Relaxed structures from a DFT study of SiH3Cl adsorbed on Si-terminated tetragonal MoSi2(112) precovered with 16.9 Si per nm²

They can include metastable forms and reference structures, such as a clean host or a free molecule. Learned potentials proposed many of the starting structures, and made any amorphous part.

A slab (ClH3Mo24Si82), relaxed in rev-vdW-DF2 with the first 48 atoms held:
110
Lattice="12.8556 0 0 -3.222 9.6417 0 0 0 30" pbc="T T F"
Si 3.178 3.18 6
Si 9.606 3.18 6
Si -0.039 6.394 6
Si 6.389 6.394 6
Si 3.172 9.608 6
Si 9.6 9.608 6
Si 5.609 2.397 6.673
Si 12.036 2.397 6.673
Si 2.392 5.611 6.673
Si 8.82 5.611 6.673
Si -0.825 8.825 6.673
Si 5.603 8.825 6.673
Mo 1.581 1.583 7.321
Mo 8.009 1.583 7.321
Mo 4.793 4.797 7.321
Mo 11.22 4.797 7.321
Mo 1.576 8.011 7.321
Mo 8.004 8.011 7.321
Si 3.982 0.769 7.968
Si 10.41 0.769 7.968
Si 0.765 3.983 7.968
Si 7.193 3.983 7.968
Si 3.977 7.197 7.968
Si 10.404 7.197 7.968
Si 3.196 3.199 8.641
Si 9.624 3.199 8.641
Si -0.02 6.413 8.641
Si 6.407 6.413 8.641
Si 3.191 9.627 8.641
Si 9.619 9.627 8.641
Mo 5.597 2.385 9.289
Mo 12.024 2.385 9.289
Mo 2.38 5.599 9.289
Mo 8.808 5.599 9.289
Mo -0.836 8.813 9.289
Mo 5.591 8.813 9.289
Si 1.57 1.571 9.937
Si 7.997 1.571 9.937
Si 4.781 4.785 9.937
Si 11.209 4.785 9.937
Si 1.564 7.999 9.937
Si 7.992 7.999 9.937
Si 4 0.787 10.609
Si 10.428 0.787 10.609
Si 0.784 4.001 10.609
Si 7.212 4.001 10.609
Si 3.995 7.215 10.609
Si 10.423 7.215 10.609
Mo 3.184 3.184 11.292
Mo 9.603 3.179 11.284
Mo -0.007 6.389 11.305
Mo 6.409 6.425 11.295
Mo 3.162 9.624 11.271
Mo 9.618 9.632 11.261
Si 5.578 2.41 11.888
Si 12.025 2.415 11.897
Si 2.38 5.607 11.923
Si -0.807 8.784 11.908
Si 5.592 8.823 11.924
Si 8.841 5.58 11.992
Si 1.631 7.973 12.534
Si 8.019 8.083 12.47
Si 1.589 1.596 12.563
Si 7.992 1.599 12.606
Si 4.784 4.824 12.622
Si 11.165 4.782 12.738
Mo 10.405 0.855 13.216
Mo 7.119 3.982 13.207
Mo -2.359 7.247 13.185
Mo 4.014 7.251 13.194
Mo 4.058 0.735 13.306
Mo 0.818 3.958 13.281
Si 6.729 6.409 13.785
Si 3.183 9.552 13.782
Si 9.483 9.574 13.807
Si 3.217 3.143 13.855
Si 9.459 3.198 13.871
Si 0.038 6.385 13.901
Si 11.651 2.914 14.549
Si 2.897 5.372 14.544
Si -1.189 9.354 14.455
Si 5.963 2.162 14.622
Si 5.406 9.453 14.658
Si 8.729 7.35 14.978
Si 1.092 8.354 15.084
Si 1.22 2.538 15.455
Si 6.041 4.648 15.483
Si 11.1 0.081 15.596
Si 5.317 6.941 15.608
Si -1.71 6.549 15.667
Si 3.44 1.573 15.788
Si 8.22 3.836 15.882
Si 0.509 4.896 15.993
Si 3.112 7.602 16.178
Si -0.865 8.627 16.646
Si 6.888 2.1 16.865
Si 4.724 3.278 16.94
Si 11.624 3.507 16.917
Si 4.463 9.522 16.89
Si -0.278 1.315 16.951
Si 9.816 5.133 17.046
Si 2.646 5.343 16.952
Si 6.572 8.354 17.045
Si 8.842 7.352 17.413
Si -2.561 9.136 18.281
H 2.445 1.971 18.771
Cl 4.604 0.149 19.496
Si 3.282 1.678 19.972
H 4.086 2.871 20.349
H 2.436 1.222 21.105

A slab (ClH3Mo24Si82), relaxed in rev-vdW-DF2 with the first 48 atoms held:
110
Lattice="12.8556 0 0 -3.222 9.6417 0 0 0 30" pbc="T T F"
Si 3.178 3.18 6
Si 9.606 3.18 6
Si -0.039 6.394 6
Si 6.389 6.394 6
Si 3.172 9.608 6
Si 9.6 9.608 6
Si 5.609 2.397 6.673
Si 12.036 2.397 6.673
Si 2.392 5.611 6.673
Si 8.82 5.611 6.673
Si -0.825 8.825 6.673
Si 5.603 8.825 6.673
Mo 1.581 1.583 7.321
Mo 8.009 1.583 7.321
Mo 4.793 4.797 7.321
Mo 11.22 4.797 7.321
Mo 1.576 8.011 7.321
Mo 8.004 8.011 7.321
Si 3.982 0.769 7.968
Si 10.41 0.769 7.968
Si 0.765 3.983 7.968
Si 7.193 3.983 7.968
Si 3.977 7.197 7.968
Si 10.404 7.197 7.968
Si 3.196 3.199 8.641
Si 9.624 3.199 8.641
Si -0.02 6.413 8.641
Si 6.407 6.413 8.641
Si 3.191 9.627 8.641
Si 9.619 9.627 8.641
Mo 5.597 2.385 9.289
Mo 12.024 2.385 9.289
Mo 2.38 5.599 9.289
Mo 8.808 5.599 9.289
Mo -0.836 8.813 9.289
Mo 5.591 8.813 9.289
Si 1.57 1.571 9.937
Si 7.997 1.571 9.937
Si 4.781 4.785 9.937
Si 11.209 4.785 9.937
Si 1.564 7.999 9.937
Si 7.992 7.999 9.937
Si 4 0.787 10.609
Si 10.428 0.787 10.609
Si 0.784 4.001 10.609
Si 7.212 4.001 10.609
Si 3.995 7.215 10.609
Si 10.423 7.215 10.609
Mo 3.184 3.185 11.292
Mo 9.603 3.179 11.284
Mo -0.006 6.389 11.306
Mo 6.409 6.425 11.302
Mo 3.163 9.622 11.271
Mo 9.618 9.632 11.258
Si 5.578 2.409 11.888
Si 12.025 2.416 11.895
Si 2.381 5.606 11.925
Si -0.806 8.784 11.904
Si 5.593 8.822 11.922
Si 8.842 5.578 11.992
Si 1.631 7.972 12.538
Si 8.019 8.082 12.469
Si 1.587 1.597 12.561
Si 7.99 1.595 12.61
Si 4.787 4.825 12.625
Si 11.166 4.782 12.736
Mo 10.408 0.856 13.213
Mo 7.12 3.978 13.211
Mo -2.357 7.249 13.181
Mo 4.015 7.255 13.207
Mo 4.057 0.737 13.304
Mo 0.819 3.959 13.281
Si 6.747 6.401 13.796
Si 3.178 9.55 13.786
Si 9.476 9.573 13.804
Si 3.22 3.138 13.853
Si 9.457 3.196 13.873
Si 0.037 6.39 13.899
Si -1.195 9.365 14.439
Si 11.65 2.921 14.547
Si 2.907 5.363 14.54
Si 5.965 2.157 14.627
Si 5.413 9.438 14.634
Si 8.74 7.353 14.984
Si 1.069 8.365 15.09
Si 1.223 2.541 15.45
Si 6.033 4.633 15.491
Si 11.097 0.085 15.595
Si 5.335 6.927 15.611
Si -1.709 6.557 15.664
Si 3.439 1.572 15.795
Si 8.221 3.84 15.888
Si 0.517 4.902 15.983
Si 3.114 7.602 16.12
Si -0.886 8.652 16.63
Si -0.278 1.323 16.946
Si 6.897 2.091 16.864
Si 11.627 3.517 16.913
Si 2.659 5.354 16.937
Si 4.468 9.513 16.854
Si 4.729 3.26 16.971
Si 9.817 5.146 17.046
Si 6.575 8.354 17.049
Si 8.86 7.377 17.421
Si -2.541 9.169 18.298
H -0.278 6.4 18.748
Cl 1.617 8.536 19.34
Si 0.535 6.854 19.911
H 1.504 5.804 20.319
H -0.345 7.246 21.044

A slab (ClH3Mo24Si82), relaxed in rev-vdW-DF2 with the first 48 atoms held:
110
Lattice="12.8556 0 0 -3.222 9.6417 0 0 0 30" pbc="T T F"
Si 3.178 3.18 6
Si 9.606 3.18 6
Si -0.039 6.394 6
Si 6.389 6.394 6
Si 3.172 9.608 6
Si 9.6 9.608 6
Si 5.609 2.397 6.673
Si 12.036 2.397 6.673
Si 2.392 5.611 6.673
Si 8.82 5.611 6.673
Si -0.825 8.825 6.673
Si 5.603 8.825 6.673
Mo 1.581 1.583 7.321
Mo 8.009 1.583 7.321
Mo 4.793 4.797 7.321
Mo 11.22 4.797 7.321
Mo 1.576 8.011 7.321
Mo 8.004 8.011 7.321
Si 3.982 0.769 7.968
Si 10.41 0.769 7.968
Si 0.765 3.983 7.968
Si 7.193 3.983 7.968
Si 3.977 7.197 7.968
Si 10.404 7.197 7.968
Si 3.196 3.199 8.641
Si 9.624 3.199 8.641
Si -0.02 6.413 8.641
Si 6.407 6.413 8.641
Si 3.191 9.627 8.641
Si 9.619 9.627 8.641
Mo 5.597 2.385 9.289
Mo 12.024 2.385 9.289
Mo 2.38 5.599 9.289
Mo 8.808 5.599 9.289
Mo -0.836 8.813 9.289
Mo 5.591 8.813 9.289
Si 1.57 1.571 9.937
Si 7.997 1.571 9.937
Si 4.781 4.785 9.937
Si 11.209 4.785 9.937
Si 1.564 7.999 9.937
Si 7.992 7.999 9.937
Si 4 0.787 10.609
Si 10.428 0.787 10.609
Si 0.784 4.001 10.609
Si 7.212 4.001 10.609
Si 3.995 7.215 10.609
Si 10.423 7.215 10.609
Mo 3.184 3.185 11.291
Mo 9.602 3.179 11.284
Mo -0.006 6.389 11.305
Mo 6.408 6.425 11.302
Mo 3.163 9.621 11.271
Mo 9.618 9.633 11.258
Si 5.578 2.409 11.888
Si 12.025 2.417 11.895
Si 2.381 5.607 11.925
Si -0.806 8.784 11.904
Si 5.593 8.822 11.921
Si 8.842 5.578 11.992
Si 1.631 7.972 12.538
Si 8.019 8.082 12.469
Si 1.587 1.598 12.561
Si 7.99 1.596 12.61
Si 4.787 4.825 12.626
Si 11.166 4.783 12.736
Mo 10.408 0.856 13.212
Mo 7.12 3.978 13.211
Mo -2.358 7.249 13.18
Mo 4.016 7.255 13.208
Mo 4.056 0.737 13.303
Mo 0.819 3.96 13.28
Si 6.747 6.401 13.796
Si 3.178 9.551 13.785
Si 9.476 9.574 13.802
Si 3.219 3.139 13.852
Si 9.458 3.197 13.872
Si 0.036 6.39 13.899
Si -1.197 9.367 14.44
Si 11.651 2.92 14.547
Si 2.905 5.364 14.54
Si 5.963 2.158 14.628
Si 5.414 9.438 14.632
Si 8.74 7.353 14.983
Si 1.066 8.367 15.09
Si 1.224 2.544 15.451
Si 6.035 4.633 15.492
Si 11.098 0.083 15.594
Si 5.338 6.925 15.613
Si -1.712 6.555 15.663
Si 3.441 1.575 15.794
Si 8.222 3.837 15.887
Si 0.518 4.903 15.985
Si 3.115 7.605 16.11
Si -0.887 8.647 16.629
Si -0.275 1.319 16.944
Si 6.897 2.09 16.864
Si 11.631 3.513 16.916
Si 2.66 5.36 16.938
Si 4.47 9.514 16.851
Si 4.729 3.261 16.973
Si 9.819 5.14 17.046
Si 6.576 8.353 17.049
Si 8.858 7.371 17.42
Si -2.543 9.164 18.298
H -0.257 6.444 18.777
Cl 1.633 8.591 19.341
Si 0.549 6.92 19.937
H 1.515 5.875 20.367
H -0.336 7.332 21.056

A slab (ClH3Mo24Si82), relaxed in rev-vdW-DF2 with the first 48 atoms held:
110
Lattice="12.8556 0 0 -3.222 9.6417 0 0 0 30" pbc="T T F"
Si 3.178 3.18 6
Si 9.606 3.18 6
Si -0.039 6.394 6
Si 6.389 6.394 6
Si 3.172 9.608 6
Si 9.6 9.608 6
Si 5.609 2.397 6.673
Si 12.036 2.397 6.673
Si 2.392 5.611 6.673
Si 8.82 5.611 6.673
Si -0.825 8.825 6.673
Si 5.603 8.825 6.673
Mo 1.581 1.583 7.321
Mo 8.009 1.583 7.321
Mo 4.793 4.797 7.321
Mo 11.22 4.797 7.321
Mo 1.576 8.011 7.321
Mo 8.004 8.011 7.321
Si 3.982 0.769 7.968
Si 10.41 0.769 7.968
Si 0.765 3.983 7.968
Si 7.193 3.983 7.968
Si 3.977 7.197 7.968
Si 10.404 7.197 7.968
Si 3.196 3.199 8.641
Si 9.624 3.199 8.641
Si -0.02 6.413 8.641
Si 6.407 6.413 8.641
Si 3.191 9.627 8.641
Si 9.619 9.627 8.641
Mo 5.597 2.385 9.289
Mo 12.024 2.385 9.289
Mo 2.38 5.599 9.289
Mo 8.808 5.599 9.289
Mo -0.836 8.813 9.289
Mo 5.591 8.813 9.289
Si 1.57 1.571 9.937
Si 7.997 1.571 9.937
Si 4.781 4.785 9.937
Si 11.209 4.785 9.937
Si 1.564 7.999 9.937
Si 7.992 7.999 9.937
Si 4 0.787 10.609
Si 10.428 0.787 10.609
Si 0.784 4.001 10.609
Si 7.212 4.001 10.609
Si 3.995 7.215 10.609
Si 10.423 7.215 10.609
Mo 3.184 3.186 11.291
Mo 9.602 3.178 11.283
Mo -0.006 6.388 11.304
Mo 6.409 6.425 11.303
Mo 3.162 9.621 11.271
Mo 9.618 9.633 11.259
Si 5.578 2.409 11.888
Si 12.025 2.416 11.894
Si 2.381 5.607 11.924
Si -0.807 8.783 11.906
Si 5.593 8.821 11.921
Si 8.842 5.578 11.992
Si 1.63 7.972 12.538
Si 8.019 8.082 12.468
Si 1.589 1.599 12.559
Si 7.99 1.594 12.609
Si 4.787 4.825 12.627
Si 11.165 4.782 12.734
Mo 10.409 0.856 13.212
Mo 7.119 3.977 13.212
Mo -2.358 7.248 13.181
Mo 4.014 7.255 13.208
Mo 4.056 0.735 13.303
Mo 0.82 3.958 13.284
Si 3.222 3.141 13.85
Si 6.753 6.4 13.8
Si 3.179 9.549 13.785
Si 9.476 9.57 13.803
Si 9.455 3.195 13.871
Si 0.036 6.392 13.895
Si 11.647 2.921 14.543
Si 2.905 5.363 14.538
Si -1.197 9.376 14.453
Si 5.967 2.154 14.628
Si 5.415 9.435 14.631
Si 8.742 7.357 14.989
Si 1.057 8.371 15.091
Si 1.219 2.522 15.435
Si 6.035 4.632 15.493
Si 11.097 0.08 15.594
Si 5.344 6.924 15.616
Si -1.715 6.534 15.659
Si 3.45 1.591 15.789
Si 8.222 3.835 15.888
Si 0.511 4.907 15.975
Si 3.116 7.601 16.079
Si -0.903 8.612 16.631
Si 4.467 9.51 16.849
Si -0.275 1.313 16.947
Si 6.896 2.087 16.861
Si 11.635 3.505 16.91
Si 2.651 5.365 16.932
Si 4.73 3.27 16.981
Si 9.819 5.131 17.054
Si 6.579 8.351 17.054
Si 8.865 7.366 17.428
Si -2.54 9.165 18.311
H 1.444 8.441 18.675
Cl -0.217 6.191 19.497
Si 1.227 7.631 19.906
H 2.476 6.929 20.302
H 0.712 8.481 21.011

A slab (ClH3Mo24Si82), relaxed in rev-vdW-DF2 with the first 48 atoms held:
110
Lattice="12.8556 0 0 -3.222 9.6417 0 0 0 30" pbc="T T F"
Si 3.178 3.18 6
Si 9.606 3.18 6
Si -0.039 6.394 6
Si 6.389 6.394 6
Si 3.172 9.608 6
Si 9.6 9.608 6
Si 5.609 2.397 6.673
Si 12.036 2.397 6.673
Si 2.392 5.611 6.673
Si 8.82 5.611 6.673
Si -0.825 8.825 6.673
Si 5.603 8.825 6.673
Mo 1.581 1.583 7.321
Mo 8.009 1.583 7.321
Mo 4.793 4.797 7.321
Mo 11.22 4.797 7.321
Mo 1.576 8.011 7.321
Mo 8.004 8.011 7.321
Si 3.982 0.769 7.968
Si 10.41 0.769 7.968
Si 0.765 3.983 7.968
Si 7.193 3.983 7.968
Si 3.977 7.197 7.968
Si 10.404 7.197 7.968
Si 3.196 3.199 8.641
Si 9.624 3.199 8.641
Si -0.02 6.413 8.641
Si 6.407 6.413 8.641
Si 3.191 9.627 8.641
Si 9.619 9.627 8.641
Mo 5.597 2.385 9.289
Mo 12.024 2.385 9.289
Mo 2.38 5.599 9.289
Mo 8.808 5.599 9.289
Mo -0.836 8.813 9.289
Mo 5.591 8.813 9.289
Si 1.57 1.571 9.937
Si 7.997 1.571 9.937
Si 4.781 4.785 9.937
Si 11.209 4.785 9.937
Si 1.564 7.999 9.937
Si 7.992 7.999 9.937
Si 4 0.787 10.609
Si 10.428 0.787 10.609
Si 0.784 4.001 10.609
Si 7.212 4.001 10.609
Si 3.995 7.215 10.609
Si 10.423 7.215 10.609
Mo 3.185 3.184 11.291
Mo 9.602 3.18 11.284
Mo -0.007 6.389 11.303
Mo 6.409 6.424 11.299
Mo 3.163 9.623 11.271
Mo 9.618 9.632 11.261
Si 5.578 2.409 11.889
Si 12.025 2.416 11.895
Si 2.38 5.607 11.922
Si -0.807 8.784 11.907
Si 5.593 8.823 11.924
Si 8.84 5.579 11.993
Si 1.631 7.972 12.533
Si 8.019 8.082 12.473
Si 1.589 1.596 12.562
Si 7.992 1.598 12.608
Si 4.785 4.824 12.622
Si 11.164 4.782 12.736
Mo 10.406 0.857 13.213
Mo 7.116 3.98 13.214
Mo -2.358 7.247 13.184
Mo 4.015 7.252 13.198
Mo 4.056 0.733 13.302
Mo 0.817 3.959 13.278
Si 6.729 6.404 13.792
Si 3.183 9.553 13.784
Si 9.487 9.575 13.806
Si 3.216 3.144 13.851
Si 9.455 3.199 13.874
Si 0.036 6.386 13.898
Si 11.649 2.916 14.546
Si 2.895 5.371 14.54
Si -1.185 9.355 14.461
Si 5.952 2.159 14.626
Si 5.412 9.447 14.649
Si 8.732 7.351 14.976
Si 1.087 8.355 15.08
Si 1.22 2.546 15.45
Si 6.032 4.64 15.496
Si 11.101 0.086 15.589
Si 5.324 6.933 15.617
Si -1.714 6.546 15.664
Si 3.44 1.581 15.778
Si 8.215 3.838 15.892
Si 0.503 4.902 15.987
Si 3.114 7.604 16.152
Si -0.863 8.618 16.65
Si -0.275 1.321 16.945
Si 6.882 2.095 16.865
Si 11.621 3.51 16.915
Si 2.64 5.349 16.939
Si 4.47 9.523 16.875
Si 4.716 3.263 16.965
Si 6.581 8.355 17.041
Si 9.812 5.139 17.052
Si 8.845 7.365 17.413
Si -2.553 9.148 18.284
Cl 6.234 5.451 19.378
H 4.007 7.304 19.598
Si 4.52 6.126 20.346
H 3.529 5.02 20.361
H 4.917 6.51 21.726

A slab (Mo24Si81), relaxed in rev-vdW-DF2 with the first 48 atoms held:
105
Lattice="12.8556 0 0 -3.222 9.6417 0 0 0 30" pbc="T T F"
Si 3.178 3.18 6
Si 9.606 3.18 6
Si -0.039 6.394 6
Si 6.389 6.394 6
Si 3.172 9.608 6
Si 9.6 9.608 6
Si 5.609 2.397 6.673
Si 12.036 2.397 6.673
Si 2.392 5.611 6.673
Si 8.82 5.611 6.673
Si -0.825 8.825 6.673
Si 5.603 8.825 6.673
Mo 1.581 1.583 7.321
Mo 8.009 1.583 7.321
Mo 4.793 4.797 7.321
Mo 11.22 4.797 7.321
Mo 1.576 8.011 7.321
Mo 8.004 8.011 7.321
Si 3.982 0.769 7.968
Si 10.41 0.769 7.968
Si 0.765 3.983 7.968
Si 7.193 3.983 7.968
Si 3.977 7.197 7.968
Si 10.404 7.197 7.968
Si 3.196 3.199 8.641
Si 9.624 3.199 8.641
Si -0.02 6.413 8.641
Si 6.407 6.413 8.641
Si 3.191 9.627 8.641
Si 9.619 9.627 8.641
Mo 5.597 2.385 9.289
Mo 12.024 2.385 9.289
Mo 2.38 5.599 9.289
Mo 8.808 5.599 9.289
Mo -0.836 8.813 9.289
Mo 5.591 8.813 9.289
Si 1.57 1.571 9.937
Si 7.997 1.571 9.937
Si 4.781 4.785 9.937
Si 11.209 4.785 9.937
Si 1.564 7.999 9.937
Si 7.992 7.999 9.937
Si 4 0.787 10.609
Si 10.428 0.787 10.609
Si 0.784 4.001 10.609
Si 7.212 4.001 10.609
Si 3.995 7.215 10.609
Si 10.423 7.215 10.609
Mo 3.184 3.183 11.292
Mo 9.602 3.18 11.284
Mo -0.007 6.389 11.303
Mo 6.41 6.423 11.296
Mo 3.162 9.625 11.271
Mo 9.618 9.633 11.264
Si 5.577 2.409 11.888
Si 12.024 2.415 11.896
Si 2.38 5.606 11.922
Si -0.808 8.784 11.91
Si 5.593 8.822 11.923
Si 8.84 5.58 11.993
Si 1.63 7.972 12.531
Si 8.019 8.083 12.473
Si 1.591 1.596 12.562
Si 7.992 1.598 12.606
Si 4.784 4.824 12.62
Si 11.164 4.782 12.736
Mo 10.404 0.854 13.216
Mo 7.116 3.982 13.211
Mo -2.358 7.248 13.187
Mo 4.014 7.25 13.188
Mo 4.058 0.735 13.307
Mo 0.817 3.958 13.28
Si 6.727 6.408 13.788
Si 3.183 9.549 13.781
Si 9.486 9.575 13.81
Si 3.217 3.148 13.854
Si 9.455 3.198 13.873
Si 0.04 6.385 13.895
Si 11.647 2.914 14.547
Si 2.898 5.376 14.544
Si -1.184 9.355 14.465
Si 5.967 2.156 14.622
Si 5.406 9.444 14.654
Si 8.73 7.351 14.98
Si 1.1 8.348 15.079
Si 1.216 2.531 15.444
Si 6.031 4.647 15.488
Si 11.097 0.08 15.597
Si 5.309 6.942 15.605
Si -1.704 6.543 15.665
Si 3.441 1.588 15.785
Si 8.216 3.844 15.886
Si 0.501 4.896 15.983
Si 3.109 7.601 16.195
Si -0.852 8.611 16.649
Si -0.279 1.317 16.948
Si 6.886 2.101 16.861
Si 11.623 3.506 16.915
Si 2.634 5.342 16.948
Si 4.466 9.524 16.885
Si 4.717 3.279 16.962
Si 9.816 5.137 17.047
Si 6.571 8.349 17.045
Si 8.851 7.362 17.414
Si -2.543 9.148 18.279
